Relaxed structures from a DFT study of Zn on Mo's site in free-standing monolayer 2H-MoS2

They can include metastable forms and reference structures, such as a clean host or a free molecule. Learned potentials proposed many of the starting structures, and made any amorphous part.

A slab (Mo35S72Zn, charge -1, net moment 1 μB), relaxed in HSE06:
108
Lattice="18.902 0 0 -9.451 16.3696 0 0 0 19" pbc="T T F"
S 0.001 1.949 7.933
S -1.583 4.602 7.946
S 1.584 4.602 7.946
S -3.153 7.289 7.95
S 0 7.3 7.949
S -4.715 9.996 7.95
S -1.571 10.006 7.949
S 1.571 10.006 7.949
S 4.715 9.995 7.95
S -6.261 12.7 7.947
S -3.13 12.719 7.949
S -0.001 12.726 7.949
S 3.129 12.718 7.948
S 6.26 12.699 7.946
S -7.771 15.404 7.939
S -4.672 15.438 7.944
S 4.672 15.438 7.943
S 7.773 15.404 7.938
S -1.562 15.453 7.95
S 1.561 15.453 7.949
S 3.132 1.81 7.973
S 6.302 1.818 7.954
S 9.451 1.819 7.953
S 12.6 1.818 7.952
S 15.771 1.81 7.972
S 4.726 4.546 7.954
S 7.876 4.546 7.954
S 11.026 4.547 7.954
S 14.176 4.546 7.953
S 3.153 7.289 7.95
S 6.302 7.274 7.954
S 9.451 7.274 7.954
S 12.6 7.274 7.953
S 7.875 10.001 7.953
S 11.027 10.001 7.953
S 9.451 12.747 7.968
Zn -0.001 0.013 9.491
Mo 4.727 2.727 9.501
Mo 7.877 2.727 9.501
Mo 11.026 2.727 9.5
Mo 14.175 2.726 9.5
Mo -1.579 2.814 9.501
Mo 1.579 2.814 9.501
Mo -3.158 5.481 9.5
Mo 0 5.496 9.501
Mo 3.158 5.481 9.501
Mo 6.301 5.456 9.501
Mo 9.451 5.456 9.501
Mo 12.601 5.457 9.5
Mo -4.724 8.186 9.501
Mo -1.575 8.197 9.501
Mo 1.575 8.197 9.501
Mo 4.724 8.186 9.501
Mo 7.876 8.183 9.501
Mo 11.027 8.183 9.501
Mo -6.284 10.894 9.501
Mo -3.14 10.907 9.501
Mo 0 10.912 9.501
Mo 3.14 10.906 9.5
Mo 6.283 10.894 9.5
Mo 9.45 10.911 9.5
Mo -7.813 13.596 9.499
Mo -4.692 13.622 9.501
Mo -1.565 13.634 9.501
Mo 1.564 13.634 9.5
Mo 4.691 13.622 9.499
Mo 7.812 13.597 9.499
Mo -6.225 16.325 9.5
Mo 6.225 16.325 9.498
Mo -3.124 16.362 9.501
Mo 0 16.366 9.5
Mo 3.124 16.362 9.499
S 3.132 1.81 11.029
S 6.302 1.817 11.048
S 9.451 1.819 11.047
S 12.6 1.817 11.047
S 15.771 1.809 11.028
S 4.726 4.546 11.048
S 7.877 4.546 11.048
S 11.026 4.546 11.047
S 14.176 4.546 11.047
S 6.302 7.274 11.048
S 9.451 7.274 11.048
S 12.6 7.274 11.048
S 7.875 10.001 11.048
S 11.026 10.002 11.048
S 9.45 12.748 11.031
S 0 1.948 11.067
S -1.583 4.602 11.055
S 1.583 4.602 11.056
S -3.153 7.289 11.051
S 0 7.3 11.053
S 3.153 7.289 11.052
S -4.715 9.996 11.051
S -1.571 10.006 11.052
S 1.571 10.006 11.052
S 4.715 9.995 11.051
S -6.262 12.7 11.054
S -3.13 12.719 11.053
S 0 12.726 11.052
S 3.129 12.719 11.052
S 6.26 12.7 11.053
S -7.776 15.406 11.057
S -4.673 15.438 11.057
S 4.673 15.438 11.055
S 7.775 15.406 11.056
S -1.562 15.453 11.051
S 1.562 15.453 11.051

A slab (Mo35S72Zn, charge -2, net moment 2 μB), relaxed in r2SCAN+rVV10:
108
Lattice="19.0338 0 0 -9.5169 16.4837 0 0 0 19" pbc="T T F"
S 3.182 1.837 7.949
S 6.353 1.83 7.947
S 9.521 1.83 7.946
S 12.695 1.827 7.947
S 0.001 1.909 7.944
S -1.586 4.624 7.937
S 1.598 4.607 7.942
S 4.762 4.586 7.947
S 7.935 4.581 7.947
S 11.108 4.578 7.947
S 14.282 4.573 7.947
S -3.171 7.336 7.943
S 0.001 7.342 7.942
S 3.169 7.335 7.941
S 6.346 7.33 7.946
S 9.519 7.33 7.947
S 12.691 7.327 7.946
S -4.749 10.068 7.943
S -1.585 10.073 7.941
S 1.576 10.071 7.941
S 4.74 10.061 7.941
S 7.93 10.08 7.947
S 11.102 10.081 7.946
S -6.304 12.797 7.936
S -3.158 12.813 7.942
S -0.007 12.812 7.941
S 3.14 12.802 7.94
S 6.287 12.781 7.933
S -7.861 15.528 7.942
S 4.696 15.538 7.933
S 7.816 15.5 7.933
S -4.727 15.563 7.941
S -1.58 15.56 7.94
S 1.567 15.558 7.941
S 15.894 1.81 7.969
S 9.515 12.859 7.969
Mo 3.236 0.014 9.501
Mo 7.938 2.748 9.5
Mo 11.108 2.744 9.5
Mo 14.284 2.741 9.501
Mo -1.561 2.824 9.501
Mo 1.631 2.794 9.502
Mo 4.768 2.753 9.501
Mo -3.172 5.514 9.501
Mo 0.003 5.523 9.501
Mo 3.174 5.518 9.501
Mo 6.349 5.5 9.5
Mo 9.521 5.496 9.5
Mo 12.695 5.494 9.501
Mo -4.755 8.243 9.501
Mo 1.584 8.25 9.501
Mo 4.751 8.24 9.5
Mo 7.931 8.247 9.5
Mo 11.106 8.246 9.5
Mo -1.585 8.251 9.501
Mo -6.327 10.978 9.5
Mo -3.163 10.984 9.501
Mo -0.005 10.986 9.501
Mo 3.154 10.978 9.5
Mo 6.317 10.968 9.5
Mo 9.517 10.999 9.5
Mo -7.85 13.718 9.5
Mo -4.732 13.724 9.501
Mo -1.58 13.73 9.501
Mo 1.568 13.725 9.5
Mo 4.712 13.709 9.5
Mo 7.837 13.684 9.5
Mo 6.253 16.428 9.5
Mo -3.15 16.472 9.501
Mo -0.004 16.477 9.5
Mo 3.141 16.47 9.5
Zn 9.498 16.471 9.502
S 15.894 1.81 11.032
S 9.515 12.86 11.031
S 3.183 1.837 11.053
S 6.354 1.83 11.054
S 9.521 1.83 11.055
S 12.695 1.827 11.054
S 0.001 1.911 11.06
S -1.586 4.624 11.065
S 1.598 4.608 11.06
S 4.763 4.586 11.054
S 7.935 4.581 11.054
S 11.108 4.578 11.054
S 14.282 4.573 11.055
S -3.172 7.336 11.058
S 0.001 7.342 11.059
S 3.17 7.335 11.061
S 6.346 7.33 11.055
S 9.519 7.33 11.054
S 12.691 7.327 11.055
S -4.749 10.068 11.058
S -1.585 10.073 11.061
S 1.576 10.071 11.06
S 4.74 10.061 11.059
S 7.93 10.08 11.054
S 11.102 10.081 11.054
S -6.305 12.797 11.065
S -3.157 12.812 11.059
S -0.007 12.812 11.06
S 3.141 12.802 11.061
S 6.288 12.781 11.067
S -7.861 15.528 11.059
S 4.697 15.538 11.067
S 7.816 15.501 11.066
S -4.727 15.562 11.06
S -1.579 15.56 11.061
S 1.567 15.558 11.059

A slab (Mo35S72Zn, charge -2), relaxed in r2SCAN+rVV10:
108
Lattice="19.0338 0 0 -9.5169 16.4837 0 0 0 19" pbc="T T F"
S 6.346 1.83 7.947
S 9.52 1.829 7.948
S 12.695 1.83 7.947
S 0.005 1.951 7.943
S -1.592 4.629 7.942
S 1.597 4.629 7.942
S 4.759 4.578 7.947
S 7.933 4.577 7.948
S 11.107 4.577 7.949
S 14.28 4.575 7.948
S -3.17 7.339 7.943
S 3.174 7.34 7.942
S 6.346 7.326 7.948
S 9.52 7.326 7.948
S 12.693 7.325 7.948
S 0.002 7.351 7.941
S -4.744 10.066 7.943
S -1.579 10.075 7.942
S 1.583 10.076 7.942
S 4.748 10.065 7.942
S 7.933 10.074 7.947
S 11.105 10.074 7.947
S -6.303 12.788 7.941
S -3.148 12.807 7.941
S 0.002 12.814 7.942
S 3.152 12.807 7.941
S 6.306 12.786 7.941
S -7.823 15.507 7.937
S -4.709 15.549 7.941
S 4.712 15.548 7.942
S 7.829 15.505 7.942
S -1.572 15.56 7.943
S 1.576 15.56 7.943
S 3.156 1.82 7.96
S 15.889 1.817 7.963
S 9.52 12.843 7.96
Zn 0 0 9.5
Mo 4.758 2.745 9.501
Mo 7.934 2.745 9.502
Mo 11.107 2.744 9.503
Mo 14.283 2.743 9.502
Mo -1.58 2.822 9.503
Mo 1.592 2.821 9.502
Mo -3.175 5.519 9.502
Mo 0.003 5.537 9.502
Mo 3.18 5.521 9.502
Mo 6.346 5.494 9.502
Mo 9.52 5.494 9.502
Mo 12.694 5.494 9.503
Mo -4.752 8.244 9.502
Mo 4.756 8.243 9.502
Mo 7.932 8.242 9.502
Mo 11.107 8.242 9.502
Mo -1.582 8.255 9.502
Mo 1.587 8.255 9.502
Mo -6.323 10.971 9.501
Mo -3.158 10.983 9.502
Mo 0.002 10.989 9.502
Mo 3.162 10.983 9.502
Mo 6.326 10.97 9.502
Mo 9.519 10.992 9.501
Mo -7.865 13.699 9.499
Mo -4.72 13.715 9.501
Mo -1.573 13.728 9.502
Mo 1.578 13.727 9.502
Mo 4.723 13.714 9.502
Mo 7.869 13.696 9.501
Mo -6.279 16.448 9.499
Mo 6.283 16.443 9.501
Mo -3.145 16.474 9.501
Mo 0.002 16.478 9.502
Mo 3.149 16.475 9.502
S 3.156 1.819 11.041
S 15.889 1.817 11.041
S 9.521 12.844 11.04
S 6.345 1.83 11.056
S 9.52 1.829 11.057
S 12.695 1.83 11.057
S 0.005 1.953 11.062
S -1.592 4.63 11.062
S 1.597 4.63 11.062
S 4.759 4.577 11.056
S 7.932 4.577 11.056
S 11.107 4.577 11.056
S 14.28 4.575 11.057
S -3.17 7.339 11.061
S 3.175 7.34 11.061
S 6.346 7.326 11.056
S 9.52 7.326 11.056
S 12.693 7.326 11.057
S 0.003 7.351 11.063
S -4.745 10.066 11.061
S -1.58 10.076 11.062
S 1.583 10.076 11.062
S 4.748 10.065 11.061
S 7.933 10.075 11.056
S 11.105 10.075 11.056
S -6.304 12.789 11.06
S -3.149 12.808 11.062
S 0.002 12.815 11.062
S 3.153 12.807 11.063
S 6.307 12.786 11.061
S -7.828 15.51 11.057
S -4.711 15.55 11.06
S 4.712 15.548 11.062
S 7.83 15.505 11.059
S -1.573 15.56 11.061
S 1.576 15.56 11.061

A slab (Mo35S72Zn, charge -2, net moment 2 μB), relaxed in HSE06:
108
Lattice="18.902 0 0 -9.451 16.3696 0 0 0 19" pbc="T T F"
S 0.003 1.912 7.946
S -1.574 4.596 7.945
S 1.589 4.578 7.95
S 3.148 7.285 7.948
S -1.574 10.004 7.949
S 1.564 10.001 7.949
S 4.706 9.99 7.949
S -6.257 12.708 7.943
S -0.007 12.724 7.949
S 3.117 12.713 7.948
S 6.239 12.689 7.939
S -7.793 15.414 7.942
S 4.659 15.429 7.942
S 7.746 15.386 7.938
S -4.69 15.457 7.949
S -1.567 15.453 7.949
S 3.167 1.829 7.956
S 6.314 1.819 7.955
S 9.458 1.819 7.955
S 12.608 1.815 7.957
S 15.787 1.799 7.981
S 11.033 4.547 7.956
S 14.184 4.542 7.956
S 4.732 4.558 7.955
S 7.883 4.551 7.954
S -3.149 7.286 7.951
S 0.001 7.292 7.95
S 6.304 7.28 7.954
S 9.455 7.28 7.955
S 12.604 7.277 7.955
S -4.715 9.999 7.951
S 7.876 10.011 7.955
S 11.026 10.012 7.954
S -3.135 12.725 7.95
S 9.451 12.772 7.979
S 1.555 15.45 7.95
Mo 3.22 0.021 9.499
Mo 4.741 2.737 9.499
Mo 7.886 2.731 9.5
Mo 11.033 2.727 9.501
Mo 14.185 2.724 9.502
Mo -1.549 2.812 9.502
Mo 1.628 2.777 9.501
Mo -3.15 5.478 9.501
Mo 0.003 5.486 9.501
Mo 3.155 5.483 9.5
Mo 6.309 5.464 9.5
Mo 9.457 5.46 9.5
Mo 12.608 5.457 9.501
Mo -4.721 8.187 9.501
Mo -1.574 8.195 9.501
Mo 1.574 8.193 9.5
Mo 4.719 8.184 9.5
Mo 7.878 8.191 9.5
Mo 11.03 8.19 9.5
Mo -6.283 10.903 9.501
Mo -3.141 10.909 9.501
Mo -0.005 10.91 9.501
Mo 3.131 10.901 9.5
Mo 6.273 10.891 9.5
Mo 9.451 10.923 9.5
Mo -7.79 13.621 9.499
Mo -4.698 13.629 9.501
Mo -1.568 13.635 9.501
Mo 1.556 13.63 9.501
Mo 4.676 13.612 9.501
Mo 7.775 13.585 9.499
Mo 6.202 16.311 9.502
Mo -3.125 16.36 9.5
Mo -0.004 16.364 9.501
Mo 3.117 16.356 9.502
Zn 9.441 16.365 9.5
S 3.168 1.828 11.044
S 6.314 1.819 11.045
S 9.457 1.819 11.047
S 12.608 1.815 11.047
S 15.787 1.799 11.024
S 11.032 4.548 11.046
S 14.184 4.543 11.047
S 4.733 4.558 11.045
S 7.882 4.551 11.046
S 6.304 7.28 11.046
S 9.454 7.281 11.045
S 12.604 7.277 11.047
S -4.715 9.999 11.05
S 7.875 10.011 11.045
S 11.026 10.012 11.046
S 9.451 12.772 11.02
S 0.003 1.914 11.058
S -1.574 4.597 11.059
S 1.59 4.578 11.052
S -3.149 7.287 11.05
S 0.002 7.292 11.051
S 3.149 7.285 11.052
S -1.574 10.004 11.052
S 1.565 10.001 11.052
S 4.707 9.991 11.051
S -6.258 12.708 11.058
S -3.135 12.725 11.051
S -0.007 12.723 11.052
S 3.117 12.712 11.054
S 6.24 12.689 11.061
S -7.792 15.415 11.056
S 1.554 15.45 11.052
S 4.658 15.428 11.062
S 7.75 15.385 11.062
S -4.691 15.458 11.05
S -1.567 15.453 11.053

A slab (Mo35S72Zn, charge -2), relaxed in HSE06:
108
Lattice="18.902 0 0 -9.451 16.3696 0 0 0 19" pbc="T T F"
S 0.002 1.958 7.948
S -1.584 4.602 7.949
S 1.586 4.602 7.949
S 0 7.302 7.948
S 3.151 7.291 7.95
S -1.571 10.007 7.949
S 1.57 10.007 7.949
S 4.712 9.995 7.949
S -6.261 12.697 7.95
S -3.129 12.72 7.948
S -0.001 12.726 7.949
S 3.127 12.718 7.947
S 6.257 12.694 7.947
S -7.757 15.391 7.943
S 4.673 15.44 7.947
S 7.756 15.388 7.945
S 1.562 15.453 7.949
S 3.134 1.809 7.97
S 6.301 1.819 7.956
S 9.452 1.818 7.955
S 12.604 1.818 7.953
S 15.776 1.806 7.97
S 4.725 4.548 7.955
S 7.876 4.547 7.956
S 11.028 4.547 7.955
S 14.179 4.545 7.954
S -3.151 7.29 7.95
S 6.3 7.276 7.955
S 9.451 7.275 7.956
S 12.603 7.275 7.955
S -4.714 9.996 7.95
S 7.875 10.003 7.954
S 11.026 10.004 7.955
S 9.451 12.751 7.969
S -4.675 15.443 7.95
S -1.563 15.453 7.95
Mo 4.725 2.729 9.502
Mo 7.878 2.727 9.502
Mo 11.027 2.727 9.501
Mo 14.181 2.726 9.5
Mo -1.572 2.809 9.502
Mo 1.581 2.808 9.502
Mo -3.157 5.484 9.501
Mo 0.001 5.502 9.501
Mo 3.158 5.486 9.502
Mo 6.301 5.458 9.502
Mo 9.452 5.456 9.501
Mo 12.603 5.456 9.501
Mo -4.722 8.187 9.501
Mo -1.574 8.199 9.501
Mo 1.574 8.199 9.501
Mo 4.721 8.187 9.501
Mo 7.875 8.184 9.501
Mo 11.028 8.184 9.501
Mo -6.281 10.894 9.501
Mo -3.138 10.908 9.501
Mo -0.001 10.913 9.501
Mo 3.137 10.907 9.5
Mo 6.279 10.892 9.5
Mo 9.45 10.914 9.501
Mo -7.813 13.598 9.5
Mo -4.688 13.62 9.501
Mo -1.565 13.634 9.501
Mo 1.564 13.633 9.5
Mo 4.686 13.618 9.499
Mo 7.808 13.596 9.5
Mo -6.231 16.336 9.501
Mo 6.233 16.326 9.499
Zn -9.441 16.367 9.5
Mo -3.123 16.362 9.502
Mo 0 16.365 9.501
Mo 3.123 16.362 9.5
S 3.134 1.809 11.033
S 6.301 1.819 11.048
S 9.453 1.818 11.047
S 12.604 1.818 11.047
S 15.775 1.804 11.03
S 4.725 4.548 11.048
S 7.876 4.547 11.047
S 11.028 4.546 11.047
S 14.179 4.545 11.047
S 6.3 7.276 11.047
S 9.451 7.275 11.047
S 12.603 7.275 11.047
S 7.875 10.004 11.047
S 11.026 10.004 11.047
S 9.45 12.752 11.032
S 0.002 1.96 11.057
S -1.584 4.603 11.053
S 1.586 4.603 11.054
S -3.151 7.29 11.052
S 0 7.302 11.054
S 3.15 7.291 11.052
S -4.713 9.996 11.052
S -1.571 10.007 11.053
S 1.57 10.007 11.052
S 4.712 9.996 11.052
S -6.261 12.698 11.052
S -3.129 12.72 11.054
S 0 12.726 11.052
S 3.128 12.719 11.053
S 6.257 12.695 11.052
S -7.761 15.393 11.056
S -4.676 15.443 11.053
S 4.673 15.44 11.051
S 7.755 15.388 11.053
S -1.562 15.453 11.052
S 1.563 15.453 11.051

A slab (Mo35S72Zn, charge -2), relaxed in HSE06:
108
Lattice="18.902 0 0 -9.451 16.3696 0 0 0 19" pbc="T T F"
S -0.001 1.925 7.945
S -1.577 4.6 7.945
S 1.588 4.586 7.949
S -3.15 7.288 7.95
S 0.001 7.296 7.948
S 3.149 7.287 7.948
S -4.714 9.997 7.95
S -1.572 10.005 7.948
S 1.567 10.003 7.948
S 4.709 9.992 7.949
S -6.256 12.703 7.944
S -3.132 12.723 7.948
S -0.005 12.724 7.948
S 3.12 12.714 7.947
S 6.245 12.692 7.942
S -7.784 15.405 7.944
S 4.663 15.432 7.941
S 7.755 15.39 7.941
S -4.685 15.452 7.949
S -1.565 15.453 7.948
S 1.557 15.451 7.949
S 3.156 1.822 7.96
S 6.309 1.818 7.955
S 9.455 1.818 7.954
S 12.606 1.816 7.954
S 15.782 1.804 7.976
S 7.879 4.549 7.954
S 11.03 4.547 7.954
S 14.181 4.544 7.954
S 4.729 4.554 7.955
S 6.302 7.279 7.954
S 9.453 7.278 7.954
S 12.603 7.276 7.953
S 7.875 10.009 7.954
S 11.026 10.009 7.954
S 9.453 12.766 7.976
Zn -0.001 -0.001 9.5
Mo 3.221 0.003 9.5
Mo 4.736 2.734 9.5
Mo 7.883 2.73 9.5
Mo 11.03 2.727 9.5
Mo 14.182 2.726 9.5
Mo -1.558 2.813 9.5
Mo 1.613 2.788 9.501
Mo -3.153 5.48 9.5
Mo 0.002 5.492 9.5
Mo 3.155 5.485 9.5
Mo 6.306 5.462 9.5
Mo 9.455 5.458 9.5
Mo 12.605 5.457 9.5
Mo -4.722 8.187 9.5
Mo -1.573 8.196 9.5
Mo 1.574 8.195 9.5
Mo 4.72 8.185 9.5
Mo 7.877 8.189 9.5
Mo 11.029 8.187 9.5
Mo -6.281 10.898 9.5
Mo -3.139 10.908 9.5
Mo -0.003 10.911 9.5
Mo 3.133 10.903 9.5
Mo 6.275 10.891 9.5
Mo 9.452 10.919 9.5
Mo -7.793 13.614 9.5
Mo -4.693 13.625 9.5
Mo -1.566 13.635 9.5
Mo 1.558 13.631 9.5
Mo 4.679 13.615 9.5
Mo 7.785 13.587 9.5
Mo 6.209 16.318 9.5
Mo -3.124 16.359 9.5
Mo -0.002 16.364 9.5
Mo 3.119 16.358 9.5
S 3.157 1.822 11.041
S 6.309 1.818 11.045
S 9.455 1.818 11.046
S 12.606 1.816 11.046
S 15.782 1.804 11.024
S 7.88 4.549 11.046
S 11.03 4.547 11.045
S 14.181 4.544 11.046
S 4.73 4.555 11.045
S -3.15 7.288 11.05
S 6.302 7.279 11.046
S 9.453 7.278 11.045
S 12.603 7.276 11.046
S -4.714 9.997 11.05
S 7.876 10.009 11.046
S 11.027 10.009 11.046
S 9.453 12.766 11.024
S -0.001 1.926 11.056
S -1.578 4.6 11.055
S 1.588 4.586 11.052
S 0.001 7.296 11.051
S 3.149 7.288 11.052
S -1.573 10.005 11.052
S 1.566 10.003 11.052
S 4.709 9.992 11.051
S -6.256 12.703 11.055
S -3.132 12.722 11.051
S -0.005 12.724 11.052
S 3.12 12.714 11.053
S 6.245 12.692 11.058
S -7.783 15.405 11.056
S 4.663 15.432 11.058
S 7.755 15.39 11.059
S -4.685 15.452 11.052
S -1.565 15.453 11.052
S 1.557 15.451 11.051

A slab (Mo35S72Zn, charge +2), relaxed in rev-vdW-DF2:
108
Lattice="19.0201 0 0 -9.5101 16.4719 0 0 0 19" pbc="T T F"
S 6.346 1.838 7.945
S 9.51 1.836 7.947
S 12.675 1.838 7.947
S 0 1.964 7.909
S -1.601 4.622 7.947
S 1.6 4.623 7.946
S 4.765 4.576 7.945
S 7.929 4.577 7.948
S 11.091 4.577 7.949
S 14.255 4.575 7.946
S -3.176 7.33 7.947
S 0 7.338 7.944
S 3.176 7.33 7.947
S 6.345 7.318 7.947
S 9.51 7.316 7.949
S 12.675 7.318 7.947
S -4.75 10.056 7.947
S -1.584 10.067 7.948
S 1.584 10.067 7.948
S 4.75 10.056 7.948
S 7.929 10.057 7.946
S 11.09 10.057 7.945
S -6.306 12.773 7.945
S -3.155 12.803 7.944
S 0 12.81 7.948
S 3.155 12.803 7.945
S 6.306 12.774 7.947
S -7.808 15.488 7.906
S -4.706 15.546 7.945
S 4.706 15.546 7.948
S 7.808 15.49 7.91
S -1.574 15.557 7.947
S 1.574 15.557 7.948
S 3.161 1.825 7.951
S 15.859 1.825 7.954
S 9.509 12.821 7.951
Zn 0 -0.001 9.437
Mo 6.36 0.009 9.517
Mo 9.51 0.006 9.52
Mo 12.66 0.01 9.519
Mo 4.755 2.745 9.516
Mo 7.927 2.748 9.519
Mo 11.092 2.748 9.52
Mo 14.265 2.745 9.519
Mo -1.583 2.805 9.515
Mo 1.582 2.804 9.512
Mo 0 5.517 9.516
Mo 3.188 5.503 9.517
Mo 6.344 5.491 9.519
Mo 9.51 5.49 9.52
Mo 12.676 5.491 9.52
Mo 15.831 5.503 9.518
Mo -1.586 8.24 9.519
Mo 1.586 8.24 9.519
Mo 4.76 8.233 9.519
Mo 7.926 8.232 9.519
Mo 11.093 8.232 9.519
Mo 14.259 8.233 9.519
Mo -3.167 10.978 9.519
Mo 0 10.981 9.52
Mo 3.167 10.978 9.52
Mo 6.338 10.959 9.519
Mo 9.51 10.981 9.517
Mo 12.682 10.959 9.518
Mo -7.873 13.699 9.511
Mo -4.732 13.713 9.516
Mo -1.581 13.725 9.519
Mo 1.58 13.725 9.52
Mo 4.732 13.713 9.518
Mo 7.872 13.699 9.514
Mo -6.29 16.44 9.511
Mo 6.289 16.44 9.515
S 3.157 1.822 11.076
S 6.343 1.838 11.091
S 9.509 1.836 11.092
S 12.676 1.838 11.092
S 15.863 1.823 11.079
S -0.001 1.94 11.093
S -1.599 4.619 11.086
S 1.599 4.617 11.085
S 4.763 4.574 11.091
S 7.928 4.577 11.09
S 11.092 4.577 11.091
S 14.256 4.575 11.092
S -3.176 7.329 11.091
S 0 7.336 11.092
S 3.175 7.329 11.09
S 6.345 7.317 11.092
S 9.51 7.317 11.091
S 12.675 7.318 11.092
S -4.751 10.057 11.09
S -1.585 10.067 11.09
S 1.584 10.066 11.091
S 4.751 10.057 11.091
S 7.93 10.059 11.091
S 11.09 10.059 11.091
S -6.311 12.779 11.084
S -3.158 12.804 11.092
S -0.001 12.81 11.091
S 3.157 12.804 11.094
S 6.31 12.777 11.087
S 9.51 12.826 11.077
S -7.832 15.503 11.089
S -4.712 15.548 11.085
S 4.711 15.547 11.087
S 7.83 15.501 11.094
S -1.576 15.558 11.091
S 1.575 15.558 11.092

A slab (Mo35S72Zn, charge +1, net moment 1 μB), relaxed in rev-vdW-DF2:
108
Lattice="19.0201 0 0 -9.5101 16.4719 0 0 0 19" pbc="T T F"
S 3.181 1.837 7.938
S 6.352 1.838 7.935
S 9.513 1.835 7.935
S 12.681 1.837 7.934
S 15.87 1.812 7.948
S 0.004 1.929 7.922
S -1.593 4.615 7.936
S 1.602 4.61 7.938
S 4.767 4.582 7.935
S 7.932 4.58 7.936
S 11.096 4.578 7.936
S 14.263 4.574 7.933
S -3.174 7.328 7.936
S 0.001 7.334 7.934
S 3.174 7.328 7.935
S 6.346 7.321 7.936
S 9.512 7.321 7.936
S 12.678 7.32 7.935
S -4.751 10.059 7.935
S -1.585 10.066 7.935
S 1.58 10.063 7.935
S 4.746 10.053 7.933
S 7.931 10.064 7.935
S 11.092 10.065 7.933
S -6.309 12.784 7.934
S -3.158 12.805 7.933
S -0.005 12.808 7.934
S 3.147 12.798 7.93
S 6.296 12.768 7.932
S 9.504 12.838 7.947
S -7.834 15.509 7.918
S 4.696 15.54 7.933
S 7.779 15.472 7.897
S -4.716 15.554 7.936
S -1.577 15.557 7.934
S 1.569 15.555 7.933
Mo 3.221 -0.001 9.504
Mo 6.362 0.007 9.506
Mo 9.509 0.004 9.505
Mo 12.654 0.004 9.504
Mo 11.097 2.748 9.505
Mo 14.272 2.745 9.505
Mo -1.559 2.8 9.506
Mo 1.609 2.79 9.506
Mo 4.768 2.753 9.506
Mo 7.933 2.75 9.506
Mo 0.002 5.514 9.506
Mo 3.187 5.506 9.507
Mo 6.348 5.495 9.507
Mo 9.514 5.493 9.506
Mo 12.681 5.491 9.505
Mo 15.838 5.501 9.505
Mo -1.586 8.24 9.506
Mo 1.585 8.239 9.506
Mo 4.758 8.233 9.506
Mo 7.928 8.236 9.506
Mo 11.096 8.237 9.505
Mo 14.262 8.234 9.506
Mo -3.167 10.979 9.506
Mo -0.002 10.98 9.506
Mo 3.162 10.974 9.505
Mo 6.331 10.957 9.504
Mo 9.513 10.988 9.504
Mo 12.683 10.965 9.505
Mo -7.864 13.722 9.503
Mo -4.733 13.717 9.505
Mo -1.582 13.725 9.505
Mo 1.575 13.723 9.504
Mo 4.721 13.707 9.503
Mo 7.853 13.691 9.502
Mo 6.274 16.429 9.503
Zn 9.454 16.438 9.49
S 3.18 1.835 11.072
S 6.352 1.837 11.077
S 9.514 1.835 11.076
S 12.682 1.836 11.074
S 15.869 1.81 11.061
S 0.003 1.927 11.086
S -1.594 4.615 11.075
S 1.601 4.61 11.075
S 4.767 4.582 11.078
S 7.933 4.58 11.076
S 11.097 4.577 11.075
S 14.263 4.573 11.077
S -3.174 7.327 11.076
S 0 7.334 11.079
S 3.174 7.329 11.078
S 6.346 7.322 11.076
S 9.513 7.321 11.075
S 12.678 7.319 11.076
S -4.751 10.06 11.075
S -1.585 10.066 11.077
S 1.58 10.065 11.076
S 4.746 10.055 11.077
S 7.932 10.065 11.075
S 11.091 10.066 11.077
S -6.311 12.785 11.074
S -3.158 12.805 11.078
S -0.004 12.809 11.076
S 3.148 12.799 11.078
S 6.297 12.77 11.074
S 9.503 12.84 11.059
S -7.841 15.512 11.083
S 4.698 15.54 11.074
S 7.782 15.474 11.103
S -4.717 15.554 11.074
S -1.576 15.557 11.077
S 1.571 15.555 11.076
